Relaxed crystal structures

Sr2CaO3 (P-3m1), no spin, relaxed in r2SCAN:
{"group": "P-3m1", "cell": {"a": 3.561, "c": 8.748}, "sites": [["Sr", "2d", "1/3", "2/3", 0.327], ["Ca", "1a", 0, 0, 0], ["O", "1b", 0, 0, 0.5], ["O", "2d", "1/3", "2/3", 0.8458]]}

MnIrO4 (I41md), relaxed in r2SCAN:
{"group": "I4_1md", "cell": {"a": 6.302, "c": 6.007}, "sites": [["Mn", "4a", 0, 0, 0], ["Ir", "4a", 0, 0, 0.4981], ["O", "8b", 0, 0.1941, 0.7561], ["O", "8b", 0, 0.1969, 0.2365]]}

MnIrO4 (Cmmm), relaxed in r2SCAN:
{"group": "Cmmm", "cell": {"a": 6.282, "b": 6.269, "c": 3.064}, "sites": [["Mn", "2a", 0, 0, 0], ["Ir", "2c", 0.5, 0, 0.5], ["O", "4g", 0.3004, 0, 0], ["O", "4j", 0, 0.1914, 0.5]]}

MnIrO4 (I41md), relaxed in r2SCANh:
{"group": "I4_1md", "cell": {"a": 6.279, "c": 5.996}, "sites": [["Mn", "4a", 0, 0, 0], ["Ir", "4a", 0, 0, 0.4985], ["O", "8b", 0, 0.1942, 0.7569], ["O", "8b", 0, 0.197, 0.2363]]}

FeIrO4 (I41md), relaxed in r2SCAN:
{"group": "I4_1md", "cell": {"a": 6.337, "c": 6.16}, "sites": [["Fe", "4a", 0, 0, 0], ["Ir", "4a", 0, 0, 0.4863], ["O", "8b", 0, 0.1998, 0.241], ["O", "8b", 0, 0.1964, 0.7354]]}
